Relaxed structures: Im-3m Nb(100) on Pm-3m YbHg(100)

5 cells of Nb(100) on 4 of YbHg(100), with [012] along [010]; the film is strained by −1.2% and −1.2% in the plane and +1.7% along its normal. The learned potential PET-MAD placed the film on the substrate, for up to three pairs of terminations. DFT then relaxed up to 6 Å on each side of the interface, with the rest of the substrate held and the rest of the film rigid, and the same atoms of each slab alone.

The interface (Hg16Nb35Yb16), relaxed in r2SCAN+rVV10:
67
Lattice="7.2743 0 0 0 7.2743 0 0 0 38.4" pbc="T T F"
Yb 0.001 3.635 6.667
Yb 3.638 3.635 6.667
Yb 0.001 7.272 6.667
Yb 3.638 7.272 6.667
Hg 1.821 1.82 8.489
Hg 5.458 1.82 8.489
Hg 1.821 5.457 8.489
Hg 5.458 5.457 8.489
Yb 0.002 3.636 10.462
Yb 3.639 3.636 10.462
Yb 0.002 7.273 10.462
Yb 3.639 7.273 10.462
Hg 1.819 1.819 12.39
Hg 5.456 1.819 12.39
Hg 1.819 5.456 12.39
Hg 5.456 5.456 12.39
Yb 0 0 14.209
Yb 3.637 0 14.209
Yb 0 3.637 14.209
Yb 3.637 3.637 14.209
Hg 1.743 1.925 16.047
Hg 5.576 1.889 16.086
Hg 1.708 5.357 16.055
Hg 5.626 5.374 16.127
Yb 3.595 7.247 17.637
Yb 3.695 3.647 17.734
Yb 0.052 0.043 17.821
Yb 0.195 3.537 18.538
Hg 5.515 5.746 19.448
Hg 4.977 1.803 19.626
Hg 1.854 0.793 20.042
Hg 2.634 5.2 20.031
Nb 0.372 5.732 21.625
Nb 6.822 1.382 21.713
Nb 5.101 4.091 21.682
Nb 4.153 7.204 21.719
Nb 2.335 2.92 21.77
Nb 1.572 0.625 23.291
Nb 2.969 5.059 23.27
Nb 4.462 2.09 23.402
Nb 0.087 3.55 23.357
Nb 5.907 6.44 23.448
Nb 6.628 1.392 25.018
Nb 2.235 2.856 24.973
Nb 5.138 4.273 25.015
Nb 0.791 5.75 24.953
Nb 3.685 7.208 24.953
Nb 1.498 0.675 26.662
Nb 4.408 2.13 26.662
Nb 0.043 3.585 26.662
Nb 2.953 5.04 26.662
Nb 5.863 6.495 26.662
Nb 6.591 1.403 28.346
Nb 2.226 2.858 28.346
Nb 5.136 4.313 28.346
Nb 0.771 5.768 28.346
Nb 3.681 7.223 28.346
Nb 1.498 0.674 30.021
Nb 4.408 2.128 30.021
Nb 0.043 3.583 30.021
Nb 2.953 5.038 30.021
Nb 5.862 6.493 30.021
Nb 6.589 1.398 31.526
Nb 2.224 2.853 31.526
Nb 5.134 4.307 31.526
Nb 0.769 5.762 31.526
Nb 3.679 7.217 31.526

The strained slab of Im-3m Nb(100) alone (Nb35), relaxed in r2SCAN+rVV10:
35
Lattice="7.2743 0 0 0 7.2743 0 0 0 23.04" pbc="T T F"
Nb 6.68 1.369 6.686
Nb 2.316 2.824 6.686
Nb 5.226 4.279 6.686
Nb 0.861 5.734 6.686
Nb 3.771 7.189 6.686
Nb 1.588 0.643 8.178
Nb 4.497 2.098 8.178
Nb 0.133 3.552 8.178
Nb 3.042 5.007 8.178
Nb 5.952 6.462 8.178
Nb 6.68 1.371 9.811
Nb 2.315 2.826 9.811
Nb 5.225 4.281 9.811
Nb 0.86 5.736 9.811
Nb 3.77 7.191 9.811
Nb 1.59 0.645 11.518
Nb 4.499 2.1 11.518
Nb 0.135 3.555 11.518
Nb 3.044 5.01 11.518
Nb 5.954 6.465 11.518
Nb 6.682 1.373 13.202
Nb 2.318 2.828 13.202
Nb 5.228 4.283 13.202
Nb 0.863 5.738 13.202
Nb 3.773 7.193 13.202
Nb 1.589 0.644 14.877
Nb 4.499 2.099 14.877
Nb 0.135 3.553 14.877
Nb 3.044 5.008 14.877
Nb 5.954 6.463 14.877
Nb 6.68 1.368 16.382
Nb 2.316 2.823 16.382
Nb 5.225 4.277 16.382
Nb 0.861 5.732 16.382
Nb 3.771 7.187 16.382

The interface (Hg16Nb35Yb16), relaxed in r2SCAN+rVV10:
67
Lattice="7.2743 0 0 0 7.2743 0 0 0 40.32" pbc="T T F"
Hg 1.822 1.815 7.325
Hg 5.459 1.815 7.325
Hg 1.822 5.452 7.325
Hg 5.459 5.452 7.325
Yb 0.001 3.635 9.21
Yb 3.639 3.635 9.21
Yb 0.001 7.272 9.21
Yb 3.639 7.272 9.21
Hg 1.821 1.822 11.103
Hg 5.458 1.822 11.103
Hg 1.821 5.459 11.103
Hg 5.458 5.459 11.103
Yb 0 0 13.02
Yb 3.637 0 13.02
Yb 0 3.637 13.02
Yb 3.637 3.637 13.02
Hg 1.819 1.819 14.839
Hg 5.456 1.819 14.839
Hg 1.819 5.456 14.839
Hg 5.456 5.456 14.839
Yb 0.001 0.001 16.672
Yb 3.638 0 16.713
Yb 0 3.638 16.713
Yb 3.637 3.638 16.666
Hg 1.853 1.822 18.519
Hg 5.454 1.854 18.517
Hg 1.822 5.422 18.519
Hg 5.423 5.453 18.517
Yb 7.271 7.273 20.121
Yb 3.641 3.641 20.247
Yb 3.634 0.002 20.422
Yb 0.007 3.635 20.424
Nb 2.545 1.771 22.649
Nb 1.769 4.75 22.646
Nb 4.745 5.523 22.648
Nb 5.516 2.548 22.65
Nb 0.007 0.016 22.959
Nb 5.014 0.653 24.317
Nb 0.649 2.28 24.315
Nb 3.644 3.649 24.306
Nb 6.639 5.019 24.315
Nb 2.274 6.643 24.314
Nb 0.008 0.013 26.017
Nb 2.906 1.478 25.954
Nb 5.816 2.911 25.954
Nb 1.474 4.388 25.953
Nb 4.383 5.82 25.954
Nb 5.102 0.742 27.648
Nb 0.738 2.197 27.648
Nb 3.648 3.651 27.648
Nb 6.557 5.106 27.648
Nb 2.193 6.561 27.648
Nb 0.011 0.015 29.332
Nb 2.921 1.47 29.332
Nb 5.831 2.924 29.332
Nb 1.466 4.379 29.332
Nb 4.376 5.834 29.332
Nb 5.102 0.74 31.007
Nb 0.738 2.195 31.007
Nb 3.647 3.65 31.007
Nb 6.557 5.104 31.007
Nb 2.193 6.559 31.007
Nb 0.009 0.009 32.512
Nb 2.919 1.464 32.512
Nb 5.829 2.919 32.512
Nb 1.464 4.374 32.512
Nb 4.374 5.829 32.512
